Relaxed surfaces of Li2BSnCuS5 (C2221)

Miller indices refer to the conventional cell with roughly a = 26.5 Å, b = 5.3 Å, c = 5.3 Å. A slab's termination, or an adsorbate's site, needn't be the most stable one. Unless it was free, the lattice is the bulk crystal's, which may come from another functional.

A (401) slab (6 B, 6 Cu, 12 Li, 30 S and 6 Sn atoms), relaxed in r2SCAN with the first 23 atoms held:
60
Lattice="5.2975 0 0 -2.6488 16.8589 0 0 0 26.3222" pbc="T T F"
Li 0 0.424 10.979
S 1.331 15.368 10.981
S 4.106 2.491 11.241
B 0 4.023 11.465
S 4.247 5.672 11.828
B 0 7.32 12.19
S -1.192 8.853 12.414
Li 0 10.92 12.677
S -1.318 12.835 12.674
S -1.331 16.838 12.842
Li 0 14.841 12.908
S 1.192 3.887 13.008
Sn 2.649 1.877 13.161
Cu 2.649 5.623 13.532
S 1.051 7.292 13.878
Cu 2.649 8.961 14.224
Sn 2.649 12.708 14.595
S 1.192 10.697 14.748
Li 2.649 16.603 14.847
S 1.318 14.605 14.914
S 3.98 1.75 15.081
Li 0 3.665 15.079
S 4.106 5.732 15.341
S 1.641 16.329 7.21
S 4.314 2.504 7.7
B 5.126 0.855 8.042
S 3.866 5.472 8.14
S 3.747 9.438 8.377
S -1.195 13.545 8.449
B -0.441 4.06 8.57
Li -0.287 7.481 8.636
Li -0.149 11.414 8.807
Sn 0.147 15.374 8.939
S 1.358 0.691 9.016
Cu 2.681 2.484 9.439
S 0.995 4.097 9.802
Cu 2.689 5.832 10.102
Sn 2.661 9.449 10.443
S 1.151 7.475 10.621
Li 2.758 13.372 10.599
S 1.321 11.357 10.731
B -0.026 7.247 15.522
S -1.031 8.91 15.927
B 0.07 10.571 16.333
S -1.149 12.115 16.535
S -1.16 16.255 16.831
Cu 2.386 8.942 16.994
Li 0.095 14.177 16.962
S 1.304 3.347 17.106
S 1.106 7.119 17.062
Li 2.708 1.431 17.172
Sn 2.673 5.241 17.329
Cu 2.344 12.267 17.917
S 1.004 10.43 17.961
Sn 2.435 16.136 18.43
Li -0.529 7.717 18.701
Li -0.191 3.408 19.008
S 1.551 14.023 18.967
S 4.066 1.209 19.223
S 3.817 5.578 19.338

A (510) slab (6 B, 6 Cu, 12 Li, 30 S and 6 Sn atoms), relaxed in r2SCAN with the first 20 atoms held:
60
Lattice="5.2269 0 0 0 18.7174 0 0 0 24.1781" pbc="T T F"
S 1.487 13.57 10.883
S 1.307 10.477 10.96
B 2.613 11.976 10.973
Sn 2.613 15.783 11.037
S 1.186 17.637 11.01
Li 2.613 0.861 11.09
S 1.428 2.94 11.287
Cu 2.613 8.573 11.315
Li 2.613 4.935 11.42
S 1.126 6.809 11.61
S 3.74 11.884 12.568
Li 0 13.758 12.758
Cu 0 10.12 12.864
S 4.041 15.753 12.891
Sn 0 2.91 13.141
Li 0 17.831 13.088
S 3.799 1.056 13.168
B 0 6.717 13.205
S 3.92 8.216 13.218
S 4.101 5.123 13.295
S 1.366 2.62 6.933
S 1.665 17.257 6.998
S 1.487 14.278 7.174
S 1.335 6.795 7.413
Li 2.51 4.766 7.476
Sn 2.476 0.758 7.69
Li 2.364 8.916 7.711
S 0.721 10.61 7.711
B 2.395 15.687 7.728
Cu 2.109 12.311 8.031
S 3.863 15.66 8.871
Li 0.073 17.518 8.944
Cu 0.067 13.77 9.061
S 4.205 0.863 9.232
Li 0.127 3.028 9.206
S 3.851 4.835 9.395
Sn 0.025 6.754 9.355
B 5.214 10.453 9.401
S 4.027 8.869 9.53
S 3.862 11.965 9.484
S 1.413 9.823 14.648
S 1.248 6.728 14.695
B 2.601 8.24 14.777
Sn 2.638 11.939 14.823
S 1.238 13.858 14.784
S 1.592 17.83 14.946
Li 2.741 15.665 14.972
Cu 2.68 4.923 15.117
Li 2.687 1.175 15.234
S 1.249 3.033 15.307
Cu 4.723 6.382 16.147
B 5.008 3.005 16.45
S 3.335 8.082 16.467
Li 4.977 9.777 16.467
Sn 5.089 17.934 16.488
Li 5.123 13.927 16.702
S 3.949 11.898 16.765
S 4.101 4.415 17.004
S 4.279 1.435 17.18
S 3.98 16.072 17.245

A (401) slab (12 B, 12 Cu, 24 Li, 60 S and 12 Sn atoms), relaxed in r2SCAN with the first 46 atoms held:
120
Lattice="10.5951 0 0 -2.6488 16.8589 0 0 0 26.5842" pbc="T T F"
S 1.318 11.364 11.076
S 6.615 11.364 11.076
Li 0 0.424 11.241
Li 5.298 0.424 11.241
S 1.331 15.368 11.243
S 6.629 15.368 11.243
S 4.106 2.491 11.503
S 9.403 2.491 11.503
B 0 4.023 11.727
B 5.298 4.023 11.727
S 4.247 5.672 12.09
S 9.544 5.672 12.09
B 0 7.32 12.452
B 5.298 7.32 12.452
S -1.192 8.853 12.677
S 4.106 8.853 12.677
Li 0 10.92 12.939
Li 5.298 10.92 12.939
S -1.318 12.835 12.937
S 3.98 12.835 12.937
S -1.331 16.838 13.104
S 3.966 16.838 13.104
Li 0 14.841 13.171
Li 5.298 14.841 13.171
S 1.192 3.887 13.27
S 6.489 3.887 13.27
Sn 2.649 1.877 13.423
Sn 7.946 1.877 13.423
Cu 2.649 5.623 13.794
Cu 7.946 5.623 13.794
S 1.051 7.292 14.14
S 6.348 7.292 14.14
Cu 2.649 8.961 14.486
Cu 7.946 8.961 14.486
Sn 2.649 12.708 14.857
Sn 7.946 12.708 14.857
S 1.192 10.697 15.01
S 6.489 10.697 15.01
Li 2.649 16.603 15.109
Li 7.946 16.603 15.109
S 1.318 14.605 15.176
S 6.615 14.605 15.176
S 3.98 1.75 15.344
S 9.278 1.75 15.344
Li 0 3.665 15.341
Li 5.298 3.665 15.341
S 6.758 16.658 7.333
S 1.528 16.556 7.397
Li -1.744 15.668 7.736
S 9.481 2.769 7.946
S 4.257 2.636 7.959
S 2.561 13.154 7.951
B 5.061 1.008 8.287
B 10.319 1.147 8.251
S 3.851 5.57 8.407
S 9.199 5.711 8.425
S 3.672 9.429 8.632
S 8.973 9.56 8.627
S -1.069 13.61 8.583
B 4.851 4.167 8.823
B -0.461 4.259 8.837
Li 5.005 7.527 8.927
Li -0.239 7.682 8.88
Sn 0.967 14.754 9.009
S 1.225 0.746 9.128
Li 5.281 11.086 9.142
Li -0.113 11.399 9.081
S 4.15 13.292 9.23
Sn 5.412 15.559 9.203
S 6.565 0.821 9.304
Cu 2.596 2.466 9.714
Cu 7.932 2.599 9.732
S 0.981 4.155 10.058
S 6.282 4.171 10.054
Cu 2.679 5.854 10.397
Cu 7.997 5.889 10.389
Sn 2.654 9.446 10.749
Sn 7.975 9.456 10.749
S 1.134 7.502 10.865
S 6.438 7.507 10.872
Li 8.081 13.387 10.898
Li 2.604 13.333 11.242
S 4.003 5.692 15.629
S 9.319 5.697 15.623
B 5.227 7.118 15.772
B -0.058 7.213 15.852
S -1.075 8.901 16.156
S 4.244 8.871 16.202
B 0.037 10.528 16.586
B 5.356 10.545 16.567
S -1.144 12.12 16.78
S 4.158 12.094 16.782
S 4.168 16.1 17.004
S 6.523 3.223 17.223
Cu 2.292 8.852 17.238
Li 5.42 14.093 17.206
Li 0.08 14.203 17.242
S -1.158 16.311 17.204
Li 7.94 1.327 17.254
Cu 7.657 8.8 17.284
S 1.365 3.417 17.355
S 6.338 6.992 17.356
S 0.983 7.056 17.396
Li 2.8 1.554 17.565
Sn 7.921 5.08 17.618
Sn 2.789 5.306 17.963
Cu 2.331 12.177 18.134
S 0.975 10.404 18.202
S 6.334 10.417 18.182
Cu 7.689 12.257 18.171
Li 5.011 8.515 18.662
Sn 2.562 16.035 18.71
Sn 7.622 16.084 18.658
Li -0.223 3.223 19.101
S 1.582 13.952 19.203
S 6.803 13.955 19.233
S 9.176 1.14 19.413
Li 6.741 2.666 19.547
S 4.527 1.203 19.567
S 8.645 4.782 19.799

A (201) slab (6 B, 6 Cu, 12 Li, 30 S and 6 Sn atoms), relaxed in r2SCAN with the first 24 atoms held:
60
Lattice="5.2975 0 0 -2.6488 14.2218 0 0 0 28.5219" pbc="T T F"
S 3.98 0.589 11.66
Li 0 10.063 12.001
S 1.051 6.243 12.106
Li 0 2.424 12.21
S -1.318 11.898 12.551
Cu 2.649 7.742 12.919
S 4.106 4.327 13.057
Li 0 13.751 13.354
B 0 5.73 13.713
S 1.318 1.461 13.866
S 1.192 9.253 13.92
Sn 2.649 11.222 14.353
S -1.051 7.204 14.536
Sn 2.649 3.186 14.719
S 1.192 5.155 15.152
S 1.318 12.947 15.207
B 0 8.678 15.359
Li 0 0.657 15.718
S -1.192 10.08 16.015
Cu 2.649 6.666 16.154
S 3.98 2.51 16.521
Li 0 11.984 16.862
S 1.051 8.164 16.967
Li 0 4.345 17.071
Li 0.939 1.787 7.3
S 1.068 4.362 7.381
S -1.464 9.521 7.411
Li -0.592 7.211 7.469
S 4.171 2.556 8.169
Li -0.237 11.564 8.334
S -1.116 13.925 8.556
Cu 2.405 5.583 8.694
B 0.127 3.829 8.895
S 1.105 7.366 9.137
Sn 2.632 9.277 9.403
S 4.288 5.335 9.738
Sn 2.813 1.31 9.766
S 1.324 11.09 10.151
S 1.236 3.154 10.404
B -0.046 6.815 10.584
Li 2.746 13.049 10.674
S -1.246 8.23 11.184
Cu 2.657 4.734 11.284
S -1.268 13.887 17.554
Cu 2.574 9.693 17.7
S 4.014 6.243 17.951
Li 2.763 1.536 18.453
B -0.032 7.592 18.497
S 1.331 11.303 18.757
S 1.301 3.461 18.865
S -0.975 9.206 19.246
Sn 2.802 13.371 19.487
B -0.199 10.859 19.633
Sn 2.594 5.188 19.825
Cu 2.475 8.554 20.032
S 0.929 7.096 20.093
S 4.091 0.729 20.482
Li -0.186 2.952 20.742
S -1.091 11.835 20.861
S 3.784 4.726 21.716

A (311) slab (6 B, 6 Cu, 12 Li, 30 S and 6 Sn atoms), relaxed in r2SCAN with the first 20 atoms held:
60
Lattice="7.4421 0 0 -1.7856 14.3558 0 0 0 24.1369" pbc="T T F"
S 0.046 5.146 10.633
S 3.325 5.173 10.568
B 1.686 6.139 11.014
Cu 5.407 6.115 11.004
S 5.292 1.738 11.088
S 1.75 1.675 11.238
S 5.352 12.576 11.612
Sn -0.2 2.895 11.664
Li 3.521 3.092 11.747
S 1.791 12.505 11.78
S -0.207 9.174 12.054
Li -0.15 13.857 12.251
Li 3.571 14.022 12.321
S 3.579 9.001 12.462
Li 1.686 10.432 12.825
Sn 5.407 10.628 12.908
S 1.855 6.475 12.966
S 5.187 6.325 13.32
Cu -0.2 7.409 13.569
B 3.521 7.384 13.559
S -0.381 7.018 6.885
S 3.926 6.867 7.153
S 1.653 3.537 7.276
S 5.504 3.335 7.774
Cu 1.678 7.311 7.777
B 5.633 7.293 7.899
Li -0.152 4.815 8.038
S 1.269 13.715 8.047
Sn 3.561 4.577 8.087
S -0.786 13.847 8.119
S 3.689 10.669 8.677
Li 4.724 1.362 8.771
Li 1.342 1.723 8.796
S -0.058 10.281 8.962
Li 5.632 11.921 9.306
Sn 1.799 11.788 9.525
S 5.634 7.909 9.652
S 1.548 7.772 9.973
B -0.136 8.825 10.153
Cu 3.557 9.006 10.175
S 6.961 3.686 13.972
S 3.668 3.677 14.137
B 5.291 4.675 14.402
Cu 1.57 4.732 14.526
S 1.681 0.396 14.744
S 5.528 0.173 14.787
S 1.521 10.937 15.178
S 5.407 11.076 15.24
Li -0.192 1.649 15.279
Li 3.381 12.293 15.312
S 3.454 7.747 15.414
Li -0.156 12.507 15.421
Sn 3.667 1.488 15.555
S -0.173 7.643 15.864
Li 5.352 8.912 16.007
S 5.563 4.962 16.298
Cu 3.235 5.737 16.323
B -0.189 5.87 16.343
Sn 1.784 9.14 16.792
S 1.24 4.901 16.862
